Relaxed point defects in Co3Sn5Ge (C2/m)

Each is one defect in a periodic cell, named by the atoms that it adds and removes. Nearby atoms may have rearranged, and its site needn't be the most stable one. Unless it was free, the lattice is the bulk crystal's, which may come from another functional.

One Co vacancy (Co23Ge8Sn40, net moment 12.6 μB), relaxed in r2SCAN:
71
Lattice="-10.832 0 -0.0079 6.2477 8.7293 7.8554 -6.2477 8.7293 -7.8554" pbc="T T T"
Co -6.254 8.729 -7.844
Sn -14.605 8.729 -7.747
Co -10.728 8.729 -6.506
Ge -6.756 8.729 -5.452
Co -4.466 8.729 -5.349
Sn -4.277 6.269 -5.173
Sn -9.683 6.831 -5.199
Sn -9.683 10.627 -5.199
Sn -4.277 11.189 -5.173
Sn -12.733 8.729 -4.973
Co -8.566 8.729 -3.954
Co -13.956 4.37 -3.941
Sn -9.787 4.379 -2.867
Sn -9.787 13.08 -2.867
Sn -4.493 8.729 -2.761
Sn -12.821 6.27 -2.68
Sn -12.821 11.188 -2.68
Sn -7.376 6.934 -2.59
Sn -7.376 10.524 -2.59
Co -7.226 4.401 -2.462
Co -12.638 8.729 -2.461
Co -7.226 13.057 -2.462
Ge -4.936 4.398 -2.396
Ge -10.338 8.729 -2.403
Ge -4.936 13.061 -2.396
Co -11.799 4.37 -1.373
Co -11.799 13.089 -1.373
Sn -7.898 4.407 -0.088
Sn -5.443 6.97 -0.104
Sn -2.448 8.729 -0.067
Sn -5.443 10.489 -0.104
Sn -7.898 13.052 -0.088
Sn -5.425 1.91 -0.003
Sn -0.004 2.482 -0.001
Co -5.423 4.404 -0.026
Sn -10.814 6.255 -0.01
Co -10.779 8.729 -0.018
Sn -8.212 8.729 -0.013
Sn -10.814 11.204 -0.01
Co -5.423 13.055 -0.026
Sn -0.004 14.976 -0.001
Sn -5.425 15.549 -0.003
Sn -2.943 4.382 0.082
Sn -2.943 13.077 0.082
Co 0.965 4.365 1.37
Co -4.4 8.729 1.384
Co 0.965 13.094 1.37
Ge -5.898 4.378 2.364
Ge -0.43 8.729 2.376
Co 1.857 8.729 2.426
Ge -5.898 13.081 2.364
Co -3.607 4.367 2.46
Co -3.607 13.092 2.46
Sn 1.997 6.268 2.66
Sn -3.429 6.827 2.664
Sn -3.429 10.631 2.664
Sn 1.997 11.19 2.66
Sn -6.419 8.729 2.829
Sn -1.035 4.35 2.876
Sn -1.035 13.109 2.876
Co -7.708 4.359 3.914
Co -2.265 8.729 3.928
Sn 1.861 8.729 4.964
Sn -6.569 6.262 5.175
Sn -1.148 6.807 5.183
Sn -1.148 10.652 5.183
Sn -6.569 11.196 5.175
Co -6.402 8.729 5.361
Ge -4.105 8.729 5.47
Co -0.141 8.729 6.49
Sn 3.755 8.729 7.751

One Sn vacancy (Co24Ge8Sn39, net moment 15.7 μB), relaxed in r2SCAN:
71
Lattice="-10.832 0 -0.0079 6.2477 8.7293 7.8554 -6.2477 8.7293 -7.8554" pbc="T T T"
Sn -14.589 8.729 -7.744
Co -10.679 8.729 -6.49
Ge -6.684 8.729 -5.445
Co -4.387 8.729 -5.333
Sn -9.685 6.835 -5.152
Sn -9.685 10.624 -5.152
Sn -4.351 6.261 -5.077
Sn -4.351 11.198 -5.077
Sn -12.685 8.729 -4.989
Co -3.14 4.344 -3.907
Co -8.497 8.729 -3.935
Co -3.14 13.114 -3.907
Sn -9.802 4.389 -2.846
Sn -9.802 13.069 -2.846
Sn -7.253 6.82 -2.741
Sn -7.253 10.638 -2.741
Sn -12.911 6.28 -2.625
Sn -12.911 11.179 -2.625
Co -7.24 4.343 -2.467
Co -12.54 8.729 -2.521
Co -7.24 13.116 -2.467
Ge -4.949 4.311 -2.369
Ge -10.283 8.729 -2.393
Ge -4.949 13.148 -2.369
Co -11.813 4.357 -1.356
Co -6.387 8.729 -1.374
Co -11.813 13.101 -1.356
Sn -2.547 8.729 -0.218
Sn -7.906 4.386 -0.082
Sn -5.374 6.83 -0.088
Sn -5.374 10.628 -0.088
Sn -7.906 13.072 -0.082
Sn -5.428 1.876 0.021
Sn -10.805 2.479 0.002
Co -5.428 4.349 0.017
Sn -0.026 6.254 0.005
Co -0.015 8.729 -0.004
Sn -0.026 11.205 0.005
Co -5.428 13.11 0.017
Sn -10.805 14.98 0.002
Sn -5.428 15.583 0.021
Sn -2.946 4.325 0.109
Sn -8.354 8.729 0.065
Sn -2.946 13.134 0.109
Co -4.458 8.729 1.319
Co 0.955 4.373 1.381
Co 0.955 13.085 1.381
Ge -5.917 4.353 2.403
Ge -0.502 8.729 2.353
Ge -5.917 13.106 2.403
Co -3.624 4.363 2.485
Co 1.799 8.729 2.453
Co -3.624 13.096 2.485
Sn -3.468 6.835 2.648
Sn -3.468 10.623 2.648
Sn 1.981 6.274 2.672
Sn 1.981 11.184 2.672
Sn -6.454 8.729 2.835
Sn -1.058 4.399 2.863
Sn -1.058 13.059 2.863
Co -2.302 8.729 3.908
Sn 1.867 8.729 4.982
Sn -6.561 6.271 5.18
Sn -1.168 6.841 5.184
Sn -1.168 10.617 5.184
Sn -6.561 11.187 5.18
Co -6.396 8.729 5.372
Ge -4.106 8.729 5.454
Co -0.13 8.729 6.492
Co -4.569 8.729 7.833
Sn 3.781 8.729 7.766

One Ge vacancy (Co24Ge7Sn40, net moment 14 μB), relaxed in r2SCAN:
71
Lattice="-10.832 0 -0.0079 6.2477 8.7293 7.8554 -6.2477 8.7293 -7.8554" pbc="T T T"
Sn -14.585 8.729 -7.765
Co -10.59 8.729 -6.478
Co -15.062 8.729 -5.352
Sn -4.301 6.27 -5.158
Sn -9.587 6.82 -5.164
Sn -9.587 10.639 -5.164
Sn -4.301 11.188 -5.158
Sn -12.6 8.729 -5.012
Co -3.134 4.353 -3.919
Co -8.706 8.729 -3.753
Sn -9.804 4.37 -2.859
Sn -4.462 8.729 -2.873
Sn -9.804 13.089 -2.859
Sn -7.377 6.817 -2.763
Sn -7.377 10.642 -2.763
Sn -12.841 6.256 -2.663
Sn -12.841 11.203 -2.663
Co -7.233 4.34 -2.464
Co -12.734 8.729 -2.505
Co -7.233 13.119 -2.464
Ge -4.945 4.339 -2.379
Ge -4.945 13.12 -2.379
Ge -10.463 8.729 -2.324
Co -11.802 4.361 -1.351
Co -6.435 8.729 -1.378
Co -11.802 13.098 -1.351
Sn -7.91 4.336 -0.093
Sn -2.512 8.729 -0.112
Sn -7.91 13.123 -0.093
Sn -5.371 1.863 0.02
Sn 0 2.435 0.029
Co -5.428 4.351 0.006
Sn -0.02 6.252 0.015
Sn -5.473 6.84 -0.017
Co -0.032 8.729 0.042
Sn -5.473 10.619 -0.017
Sn -0.02 11.207 0.015
Co -5.428 13.108 0.006
Sn 0 15.024 0.029
Sn -5.371 15.595 0.02
Sn -2.947 4.372 0.094
Sn -8.384 8.729 0.073
Sn -2.947 13.086 0.094
Co -4.477 8.729 1.333
Co 0.954 4.366 1.361
Co 0.954 13.093 1.361
Ge -5.904 4.354 2.395
Ge -0.475 8.729 2.381
Ge -5.904 13.105 2.395
Co -3.617 4.371 2.473
Co 1.808 8.729 2.468
Co -3.617 13.087 2.473
Sn -3.443 6.832 2.641
Sn -3.443 10.627 2.641
Sn 1.982 6.266 2.665
Sn 1.982 11.192 2.665
Sn -6.465 8.729 2.844
Sn -1.043 4.371 2.868
Sn -1.043 13.087 2.868
Co 3.114 4.376 3.937
Co -2.27 8.729 3.859
Sn 1.906 8.729 5.003
Sn -6.561 6.271 5.191
Sn -1.142 6.851 5.18
Sn -1.142 10.608 5.18
Sn -6.561 11.188 5.191
Ge -4.076 8.729 5.322
Co -6.385 8.729 5.353
Co -0.096 8.729 6.485
Co -4.491 8.729 7.538
Sn 3.915 8.729 7.833
